Relaxed crystal structures

Ba(OH)Cl (Pnma), relaxed in r2SCAN+rVV10:
{"group": "Pnma", "cell": {"a": 7.35, "b": 4.722, "c": 8.175}, "sites": [["Ba", "4c", 0.1889, 0.25, 0.1076], ["O", "4c", 0.334, 0.25, 0.4254], ["H", "4c", 0.2082, 0.25, 0.4604], ["Cl", "4c", 0.4951, 0.25, 0.8274]]}

Ba(OH)2 (P63mc), relaxed in r2SCAN+rVV10:
{"group": "P6_3mc", "cell": {"a": 4.601, "c": 6.97}, "sites": [["Ba", "2b", "1/3", "2/3", 0], ["O", "2b", "1/3", "2/3", 0.3722], ["H", "2b", "1/3", "2/3", 0.5102], ["O", "2a", 0, 0, 0.1196], ["H", "2a", 0, 0, 0.258]]}

Ba(OH)2 (P21), relaxed in r2SCAN+rVV10:
{"group": "P2_1", "cell": {"a": 3.795, "b": 5.787, "c": 5.782, "beta": 108.84}, "sites": [["Ba", "2a", 0.3862, 0, 0.7429], ["O", "2a", 0.3175, 0.4672, 0.6125], ["H", "2a", 0.2034, 0.5212, 0.7308], ["O", "2a", 0.0256, 0.1992, 0.064], ["H", "2a", 0.1911, 0.0835, 0.1657]]}

Ba(OH)2 (Cc), relaxed in r2SCAN+rVV10:
{"group": "Cc", "cell": {"a": 3.787, "b": 10.954, "c": 5.794, "beta": 89.72}, "sites": [["Ba", "4a", 0.01, 0.3717, 0], ["O", "4a", 0.0253, 0.3056, 0.4654], ["H", "4a", 0.8547, 0.3647, 0.5231], ["O", "4a", 0.0218, 0.034, 0.1969], ["H", "4a", 0.9045, 0.0844, 0.0818]]}

Ba(OH)2 (Cc), relaxed in r2SCAN:
{"group": "Cc", "cell": {"a": 3.8, "b": 11.1, "c": 5.836, "beta": 89.7}, "sites": [["Ba", "4a", 0.01, 0.3719, 0], ["O", "4a", 0.0256, 0.3031, 0.463], ["H", "4a", 0.8608, 0.3626, 0.521], ["O", "4a", 0.0222, 0.0334, 0.1975], ["H", "4a", 0.9114, 0.0835, 0.0817]]}

Ba(OH)2·H2O (Cm), relaxed in r2SCAN+rVV10:
{"group": "Cm", "cell": {"a": 11.604, "b": 3.854, "c": 3.983, "beta": 116.07}, "sites": [["Ba", "2a", 0, 0, 0], ["O", "2a", 0.5557, 0, 0.5498], ["H", "2a", 0.6472, 0, 0.7129], ["O", "2a", 0.7987, 0, 0.2001], ["H", "4b", 0.7925, 0.2051, 0.35], ["O", "2a", 0.3093, 0, 0.6336], ["H", "2a", 0.255, 0, 0.7592]]}

Ba2(OH)4·3H2O (Pm), relaxed in r2SCAN+rVV10:
{"group": "Pm", "cell": {"a": 8.233, "b": 3.969, "c": 5.98, "beta": 87.9}, "sites": [["Ba", "1a", 0, 0, 0], ["Ba", "1a", 0.5587, 0, 0.2426], ["O", "1a", 0.1595, 0, 0.3897], ["H", "1b", 0.3923, 0.5, 0.5945], ["O", "1a", 0.3084, 0, 0.8779], ["H", "2c", 0.3829, 0.2017, 0.8762], ["O", "1b", 0.5016, 0.5, 0.9295], ["H", "1b", 0.5949, 0.5, 0.8276], ["O", "1a", 0.7323, 0, 0.643], ["H", "2c", 0.8078, 0.1975, 0.6442], ["O", "1b", 0.9387, 0.5, 0.7045], ["H", "1b", 0.0283, 0.5, 0.5957], ["O", "1b", 0.3733, 0.5, 0.4358], ["H", "2c", 0.2316, 0.1971, 0.4198], ["O", "1b", 0.8175, 0.5, 0.2035], ["H", "1b", 0.8536, 0.5, 0.3559]]}
